Relaxed structures: Pbca ZnAs(100) on I41/a SrZnF4(112)

1 cell of ZnAs(100) on 1 of SrZnF4(112), with [010] along [11-1]; the film is strained by +1.9% and −3.9% in the plane and +1.2% along its normal. The learned potential PET-MAD placed the film on the substrate, for up to three pairs of terminations. DFT then relaxed up to 6 Å on each side of the interface, with the rest of the substrate held and the rest of the film rigid, and the same atoms of each slab alone.

The interface (32 As, 48 F, 12 Sr and 44 Zn atoms), relaxed in r2SCAN+rVV10:
136
Lattice="6.9337 0 0 0 7.6744 0 0 0 56" pbc="T T F"
F 0.668 4.002 7.344
F 1.486 0.562 7.389
F 3.843 6.045 7.437
F 4.163 1.636 7.824
Sr 6.605 1.849 8.233
Sr 3.053 3.898 8.21
Zn 3.116 7.642 8.152
Zn 6.704 5.424 8.493
F 5.428 4.032 8.756
F 6.085 7.189 8.932
F 1.585 5.677 9.101
F 1.681 2.374 9.551
F 3.295 7.492 10.097
F 5.974 2.141 10.598
F 3.553 4.119 10.673
F 6.376 5.351 11.025
Zn 1.922 1.928 11.396
Zn 5.301 3.761 11.381
Sr 5.368 7.614 11.383
Sr 1.916 5.789 11.457
F 0.879 0.327 11.703
F 3.632 1.596 12.198
F 1.25 3.528 12.236
F 3.974 6.078 12.714
F 5.429 3.515 13.308
F 5.771 0.322 13.824
F 1.22 6.066 13.786
F 1.576 1.609 14.323
Zn 0.563 0 14.609
Sr 4.03 1.919 14.609
Sr 0.563 3.837 14.609
Zn 4.03 5.756 14.609
F 3.017 4.147 14.896
F 5.755 5.434 15.394
F 3.373 7.365 15.432
F 6.098 2.241 15.91
F 0.618 7.352 16.504
F 3.343 2.228 16.982
F 0.961 4.159 17.02
F 3.7 5.446 17.519
Sr 2.687 0 17.805
Zn 6.153 1.919 17.805
Zn 2.687 3.837 17.805
Sr 6.153 5.756 17.805
F 5.14 0.31 18.091
F 0.945 1.596 18.59
F 5.497 3.528 18.628
F 1.288 6.078 19.106
F 2.742 3.515 19.7
F 5.418 6.058 20.121
F 3.097 0.362 20.248
F 5.779 1.643 20.835
Sr 1.331 1.929 21.011
Sr 4.808 3.888 21.035
Zn 1.289 5.749 20.984
Zn 4.833 7.661 20.973
F 0.307 4.132 21.228
F 0.527 7.353 21.712
F 2.992 5.437 21.787
F 3.294 2.523 22.335
F 4.929 7.105 22.814
F 0.692 2.312 23.531
F 5.26 4.285 23.542
F 2.338 0.265 23.753
F 0.899 5.399 23.985
Sr 6.865 0.005 24.091
Sr 3.379 5.739 24.135
Zn 3.039 2.009 24.161
Zn 6.854 3.823 24.564
F 4.726 1.301 24.834
F 2.848 3.54 25.267
F 5.611 6.911 26.125
As 6.647 2.893 26.763
As 1.945 6.758 26.753
Zn 5.033 1.079 26.865
Zn 3.272 4.971 27.622
Zn 6.782 6.463 27.881
Zn 1.702 2.587 28.071
As 3.099 0.597 28.253
As 5.513 4.387 28.302
As 6.524 0.61 29.609
As 2.037 4.47 29.751
Zn 5.256 2.63 30.147
Zn 3.341 6.587 30.221
Zn 1.736 0.941 30.69
Zn 6.741 4.73 30.677
As 5.54 6.787 31.233
As 3.107 2.916 31.259
As 6.559 2.943 32.506
As 2.051 6.782 32.512
Zn 5.272 0.903 33.053
Zn 3.34 4.742 33.05
Zn 1.807 2.661 33.542
Zn 6.802 6.496 33.546
As 3.094 0.617 34.089
As 5.516 4.45 34.086
As 6.567 0.619 35.374
As 2.049 4.454 35.37
Zn 5.277 2.66 35.915
Zn 3.339 6.494 35.916
Zn 1.81 0.902 36.411
Zn 6.807 4.743 36.409
As 3.095 2.947 36.949
As 5.519 6.787 36.951
As 6.559 2.943 38.233
As 2.051 6.782 38.239
Zn 5.272 0.903 38.78
Zn 3.34 4.742 38.777
Zn 1.807 2.661 39.269
Zn 6.802 6.496 39.273
As 3.094 0.617 39.816
As 5.516 4.45 39.812
As 6.567 0.619 41.101
As 2.049 4.454 41.097
Zn 5.277 2.66 41.642
Zn 3.339 6.494 41.643
Zn 1.81 0.902 42.138
Zn 6.807 4.743 42.136
As 3.095 2.947 42.676
As 5.519 6.787 42.678
As 6.57 2.923 43.922
As 2.048 6.761 43.925
Zn 5.281 0.92 44.541
Zn 3.336 4.757 44.54
Zn 1.826 2.676 44.938
Zn 6.791 6.512 44.938
As 3.087 0.574 45.521
As 5.531 4.409 45.519
As 6.507 0.54 46.923
As 2.116 4.381 46.923
Zn 5.029 2.508 47.194
Zn 3.597 6.348 47.191
Zn 1.752 1.36 47.543
Zn 6.865 5.192 47.541
As 3.15 2.947 48.632
As 5.473 6.784 48.635

The strained slab of Pbca ZnAs(100) alone (32 As and 32 Zn atoms), relaxed in r2SCAN+rVV10:
64
Lattice="6.9337 0 0 0 7.6744 0 0 0 35.84" pbc="T T F"
As 6.625 2.949 6.866
As 2.042 6.787 6.868
Zn 5.264 1.324 7.954
Zn 3.402 5.16 7.954
Zn 1.568 2.554 8.32
Zn 0.165 6.392 8.321
As 3.057 0.573 8.575
As 5.61 4.411 8.572
As 6.581 0.604 10.008
As 2.082 4.441 10.008
Zn 5.317 2.721 10.529
Zn 3.345 6.557 10.534
Zn 1.848 0.937 10.983
Zn 6.814 4.775 10.981
As 3.132 2.939 11.578
As 5.531 6.777 11.579
As 6.584 2.962 12.832
As 2.075 6.801 12.838
Zn 5.296 0.922 13.379
Zn 3.364 4.761 13.377
Zn 1.832 2.68 13.868
Zn 6.827 6.515 13.872
As 3.119 0.636 14.415
As 5.54 4.469 14.412
As 6.591 0.638 15.7
As 2.074 4.473 15.696
Zn 5.301 2.679 16.241
Zn 3.363 6.513 16.242
Zn 1.835 0.921 16.737
Zn 6.831 4.762 16.735
As 3.119 2.966 17.275
As 5.544 6.806 17.277
As 6.584 2.962 18.559
As 2.075 6.801 18.565
Zn 5.296 0.922 19.106
Zn 3.364 4.761 19.104
Zn 1.832 2.68 19.595
Zn 6.827 6.515 19.599
As 3.119 0.636 20.142
As 5.54 4.469 20.139
As 6.591 0.638 21.427
As 2.074 4.473 21.423
Zn 5.301 2.679 21.968
Zn 3.363 6.513 21.969
Zn 1.835 0.921 22.464
Zn 6.831 4.762 22.462
As 3.119 2.966 23.002
As 5.544 6.806 23.004
As 6.595 2.942 24.248
As 2.072 6.78 24.251
Zn 5.305 0.939 24.867
Zn 3.36 4.776 24.866
Zn 1.851 2.696 25.264
Zn 6.816 6.531 25.264
As 3.111 0.593 25.847
As 5.556 4.428 25.845
As 6.532 0.559 27.249
As 2.14 4.4 27.249
Zn 5.054 2.527 27.52
Zn 3.621 6.367 27.517
Zn 1.776 1.379 27.869
Zn 6.889 5.211 27.867
As 3.174 2.966 28.958
As 5.498 6.803 28.961
